Relaxed structures: Im-3m W(111) on P-6m2 GaSe(0001)

3 cells of W(111) on 4 of GaSe(0001), with [11-2] along [11-20]; the film is strained by −2.8% and −2.8% in the plane and +2.6% along its normal. The learned potential PET-MAD placed the film on the substrate, for up to three pairs of terminations. DFT then relaxed up to 6 Å on each side of the interface, with the rest of the substrate held and the rest of the film rigid, and the same atoms of each slab alone.

The interface (Ga32Se32W39), relaxed in r2SCAN+rVV10:
103
Lattice="7.5196 0 0 -3.7598 6.5122 0 0 0 56" pbc="T T F"
Se 1.879 1.089 7.051
Se 5.638 1.089 7.051
Se -0.001 4.345 7.051
Se 3.759 4.345 7.051
Ga 3.757 0.003 8.213
Ga 7.517 0.003 8.213
Ga 1.877 3.259 8.213
Ga 5.637 3.259 8.213
Ga 0.001 0 10.654
Ga 3.761 0 10.654
Ga -1.879 3.256 10.654
Ga 1.881 3.256 10.654
Se 1.88 1.085 11.815
Se 5.64 1.085 11.815
Se 0 4.341 11.815
Se 3.76 4.341 11.815
Se 0 0 15.082
Se 3.76 0 15.082
Se -1.88 3.256 15.082
Se 1.88 3.256 15.082
Ga 0 2.171 16.239
Ga 3.76 2.171 16.239
Ga -1.88 5.427 16.239
Ga 1.88 5.427 16.239
Ga 0 2.171 18.67
Ga 3.76 2.171 18.67
Ga -1.88 5.427 18.67
Ga 1.88 5.427 18.67
Se 0 0 19.828
Se 3.76 0 19.828
Se -1.88 3.256 19.828
Se 1.88 3.256 19.828
Se 1.88 1.085 23.095
Se 5.64 1.085 23.095
Se 0 4.341 23.095
Se 3.76 4.341 23.095
Ga 0 0 24.253
Ga 3.76 0 24.253
Ga -1.88 3.256 24.253
Ga 1.88 3.256 24.253
Ga 0 0 26.685
Ga 3.76 0 26.685
Ga -1.88 3.256 26.685
Ga 1.88 3.256 26.685
Se 1.88 1.085 27.843
Se 5.64 1.085 27.843
Se 0 4.341 27.843
Se 3.76 4.341 27.843
Se 0 0 31.11
Se 3.76 0 31.11
Se -1.88 3.256 31.11
Se 1.88 3.256 31.11
Ga 1.902 5.464 32.234
Ga -0.011 2.133 32.315
Ga 3.756 2.172 32.258
Ga -1.881 5.399 32.285
Ga 0.352 3.12 34.568
Ga 1.774 5.159 34.6
Ga 3.64 2.401 34.749
Ga -2.146 5.24 34.779
Se -0.079 6.482 35.563
Se -1.757 3.102 36.285
Se 3.405 5.845 36.364
Se 1.85 2.527 36.579
W -0.198 1.527 38.038
W 3.548 3.783 38.078
W -0.16 5.925 38.05
W 2.333 1.53 38.913
W -1.422 3.743 38.87
W 2.309 5.909 38.929
W 4.826 1.556 39.805
W 1.059 3.74 39.819
W -2.663 5.894 39.817
W -0.175 1.564 40.717
W 3.588 3.723 40.733
W -0.179 5.899 40.766
W 2.327 1.559 41.705
W -1.432 3.727 41.697
W 2.333 5.903 41.697
W 4.841 1.563 42.621
W 1.08 3.728 42.62
W -2.687 5.902 42.622
W -0.176 1.56 43.577
W 3.584 3.731 43.577
W -0.176 5.902 43.577
W 2.331 1.56 44.514
W -1.429 3.731 44.514
W 2.331 5.902 44.514
W 4.838 1.56 45.453
W 1.078 3.731 45.453
W -2.682 5.902 45.453
W -0.175 1.56 46.394
W 3.585 3.731 46.394
W -0.175 5.901 46.394
W 2.332 1.559 47.355
W -1.428 3.729 47.355
W 2.332 5.9 47.355
W 4.84 1.56 48.201
W 1.08 3.731 48.201
W -2.679 5.901 48.201
W -0.176 1.561 48.966
W 3.584 3.732 48.966
W -0.176 5.903 48.966

The strained slab of Im-3m W(111) alone (W39), relaxed in r2SCAN+rVV10:
39
Lattice="7.5196 0 0 -3.7598 6.5122 0 0 0 24" pbc="T T F"
W -0.133 1.536 6.604
W 3.627 3.707 6.604
W -0.133 5.878 6.604
W 2.375 1.539 7.379
W -1.385 3.71 7.379
W 2.375 5.88 7.379
W 4.882 1.54 8.166
W 1.122 3.711 8.166
W -2.637 5.881 8.166
W -0.131 1.54 9.176
W 3.629 3.711 9.176
W -0.131 5.882 9.176
W 2.376 1.54 10.096
W -1.384 3.711 10.096
W 2.376 5.882 10.096
W 4.884 1.542 11.049
W 1.124 3.713 11.048
W -2.636 5.884 11.049
W -0.13 1.542 11.999
W 3.63 3.712 11.999
W -0.13 5.883 11.999
W 2.377 1.542 12.936
W -1.383 3.712 12.936
W 2.377 5.883 12.936
W 4.884 1.542 13.874
W 1.124 3.712 13.874
W -2.636 5.883 13.874
W -0.129 1.541 14.816
W 3.631 3.712 14.816
W -0.129 5.883 14.816
W 2.378 1.54 15.776
W -1.382 3.711 15.776
W 2.378 5.882 15.776
W 4.886 1.541 16.622
W 1.126 3.712 16.622
W -2.633 5.883 16.622
W -0.129 1.542 17.387
W 3.63 3.713 17.387
W -0.129 5.884 17.387

The interface (Ga32Se32W39), relaxed in r2SCAN+rVV10:
103
Lattice="7.5196 0 0 -3.7598 6.5122 0 0 0 56" pbc="T T F"
Se -0.001 0.003 7.088
Se 3.759 0.003 7.088
Se -1.881 3.259 7.088
Se 1.879 3.259 7.088
Ga -0.002 2.173 8.249
Ga 3.758 2.173 8.249
Ga -1.882 5.429 8.249
Ga 1.878 5.429 8.249
Ga 0.001 2.171 10.69
Ga 3.761 2.171 10.69
Ga -1.879 5.427 10.69
Ga 1.881 5.427 10.69
Se 0 0 11.851
Se 3.76 0 11.851
Se -1.88 3.256 11.851
Se 1.88 3.256 11.851
Se 1.88 1.085 15.118
Se 5.64 1.085 15.118
Se 0 4.341 15.118
Se 3.76 4.341 15.118
Ga 0 0 16.276
Ga 3.76 0 16.276
Ga -1.88 3.256 16.276
Ga 1.88 3.256 16.276
Ga 0 0 18.708
Ga 3.76 0 18.708
Ga -1.88 3.256 18.708
Ga 1.88 3.256 18.708
Se 1.88 1.085 19.866
Se 5.64 1.085 19.866
Se 0 4.341 19.866
Se 3.76 4.341 19.866
Se 0 0 23.133
Se 3.76 0 23.133
Se -1.88 3.256 23.133
Se 1.88 3.256 23.133
Ga 0 2.171 24.29
Ga 3.76 2.171 24.29
Ga -1.88 5.427 24.29
Ga 1.88 5.427 24.29
Ga 0 2.171 26.722
Ga 3.76 2.171 26.722
Ga -1.88 5.427 26.722
Ga 1.88 5.427 26.722
Se 0 0 27.879
Se 3.76 0 27.879
Se -1.88 3.256 27.879
Se 1.88 3.256 27.879
Se 1.88 1.085 31.146
Se 5.64 1.085 31.146
Se 0 4.341 31.146
Se 3.76 4.341 31.146
Ga 3.779 0.023 32.272
Ga 7.433 0.018 32.317
Ga 1.909 3.254 32.289
Ga -1.881 3.27 32.356
Ga -2.988 5.876 34.482
Ga -0.557 6.34 34.587
Ga 2.228 3.027 34.741
Ga 5.791 2.93 34.861
Se 0.245 4.264 35.613
Se 3.879 4.212 36.327
Se 2.386 1.059 36.541
Se 5.995 1.109 36.52
W -3.315 6.48 38.043
W 0.414 4.325 38.133
W 4.177 2.098 38.152
W -0.812 2.131 38.922
W 2.913 4.312 38.939
W -0.837 6.45 38.992
W 1.658 2.145 39.866
W -2.078 4.294 39.853
W 1.673 6.456 39.87
W 4.187 2.135 40.79
W 0.419 4.296 40.821
W -3.344 6.476 40.766
W -0.831 2.129 41.747
W 2.932 4.305 41.741
W -0.835 6.475 41.747
W 1.678 2.129 42.669
W -2.091 4.306 42.669
W 1.678 6.477 42.667
W 4.181 2.133 43.626
W 0.421 4.304 43.626
W -3.338 6.475 43.626
W -0.832 2.133 44.563
W 2.928 4.304 44.563
W -0.832 6.475 44.563
W 1.675 2.133 45.502
W -2.084 4.304 45.502
W 1.675 6.475 45.502
W 4.182 2.133 46.443
W 0.422 4.304 46.443
W -3.338 6.474 46.443
W -0.83 2.132 47.404
W 2.929 4.302 47.404
W -0.83 6.473 47.404
W 1.678 2.133 48.25
W -2.082 4.303 48.25
W 1.678 6.474 48.25
W 4.182 2.134 49.014
W 0.422 4.305 49.014
W -3.338 6.476 49.014
